Relaxed crystal structures

Mo3In (Pm-3n), relaxed in r2SCAN:
{"group": "Pm-3n", "cell": {"a": 5.09}, "sites": [["Mo", "6c", 0.25, 0, 0.5], ["In", "2a", 0, 0, 0]]}

Mo3Sb7 (Im-3m), no spin, relaxed in r2SCAN:
{"group": "Im-3m", "cell": {"a": 9.62}, "sites": [["Mo", "12e", 0.342, 0, 0], ["Sb", "12d", 0.25, 0, 0.5], ["Sb", "16f", 0.1607, 0.1607, 0.1607]]}

Mo3Sb (Pm-3n), relaxed in PBEsol:
{"group": "Pm-3n", "cell": {"a": 5.061}, "sites": [["Mo", "6c", 0.25, 0, 0.5], ["Sb", "2a", 0, 0, 0]]}

ScMo3 (P4/nmm), relaxed in PBEsol:
{"group": "P4/nmm", "origin": 2, "cell": {"a": 3.149, "c": 13.763}, "sites": [["Sc", "2c", 0.25, 0.25, 0.0949], ["Mo", "2c", 0.25, 0.25, 0.7785], ["Mo", "2c", 0.25, 0.25, 0.3275], ["Mo", "2c", 0.25, 0.25, 0.5539]]}

ScMo3 (P4/nmm), relaxed in r2SCAN:
{"group": "P4/nmm", "origin": 2, "cell": {"a": 3.175, "c": 13.909}, "sites": [["Sc", "2c", 0.25, 0.25, 0.096], ["Mo", "2c", 0.25, 0.25, 0.7767], ["Mo", "2c", 0.25, 0.25, 0.3281], ["Mo", "2c", 0.25, 0.25, 0.5537]]}

LuMo3 (P4/nmm), relaxed in r2SCAN:
{"group": "P4/nmm", "origin": 2, "cell": {"a": 3.195, "c": 14.372}, "sites": [["Lu", "2c", 0.25, 0.25, 0.1015], ["Mo", "2c", 0.25, 0.25, 0.7663], ["Mo", "2c", 0.25, 0.25, 0.3341], ["Mo", "2c", 0.25, 0.25, 0.5516]]}

MgMo3 (P4/nmm), relaxed in r2SCAN:
{"group": "P4/nmm", "origin": 2, "cell": {"a": 3.162, "c": 13.467}, "sites": [["Mg", "2c", 0.25, 0.25, 0.0807], ["Mo", "2c", 0.25, 0.25, 0.7826], ["Mo", "2c", 0.25, 0.25, 0.3225], ["Mo", "2c", 0.25, 0.25, 0.5564]]}

Mo3Ge (P4/nmm), relaxed in r2SCAN:
{"group": "P4/nmm", "origin": 2, "cell": {"a": 3.201, "c": 12.008}, "sites": [["Ge", "2c", 0.25, 0.25, 0.0653], ["Mo", "2c", 0.25, 0.25, 0.8252], ["Mo", "2c", 0.25, 0.25, 0.3066], ["Mo", "2c", 0.25, 0.25, 0.5635]]}

ScMo3 (Fm-3m), relaxed in r2SCAN:
{"group": "Fm-3m", "cell": {"a": 6.404}, "sites": [["Sc", "4a", 0, 0, 0], ["Mo", "4b", 0.5, 0.5, 0.5], ["Mo", "8c", 0.25, 0.25, 0.25]]}

ScMo3 (P3m1), relaxed in r2SCAN:
{"group": "P3m1", "cell": {"a": 5.349, "c": 8.507}, "sites": [["Mo", "1b", "1/3", "2/3", 0.063], ["Sc", "1b", "1/3", "2/3", 0.4385], ["Sc", "1c", "2/3", "1/3", 0.5641], ["Sc", "1c", "2/3", "1/3", 0.9459], ["Mo", "1a", 0, 0, 0.0077], ["Mo", "1a", 0, 0, 0.5048], ["Mo", "3d", 0.8302, 0.1698, 0.2511], ["Mo", "3d", 0.1703, 0.8297, 0.7606]]}
